Relaxed surfaces of PdBa2I2 (P-3m1)

Miller indices refer to the conventional cell with roughly a = 4.8 Å, c = 11.2 Å. A slab's termination, or an adsorbate's site, needn't be the most stable one. Unless it was free, the lattice is the bulk crystal's, which may come from another functional.

A (0001) slab (2 Ba, 2 I and 1 Pd atoms), relaxed in r2SCAN+rVV10:
5
Lattice="4.7924 0 0 -2.3962 4.1504 0 0 0 23.3835" pbc="T T F"
I 0 2.767 7.895
Ba 2.396 1.383 9.871
Pd 0 0 11.692
Ba 0 2.767 13.512
I 2.396 1.383 15.489
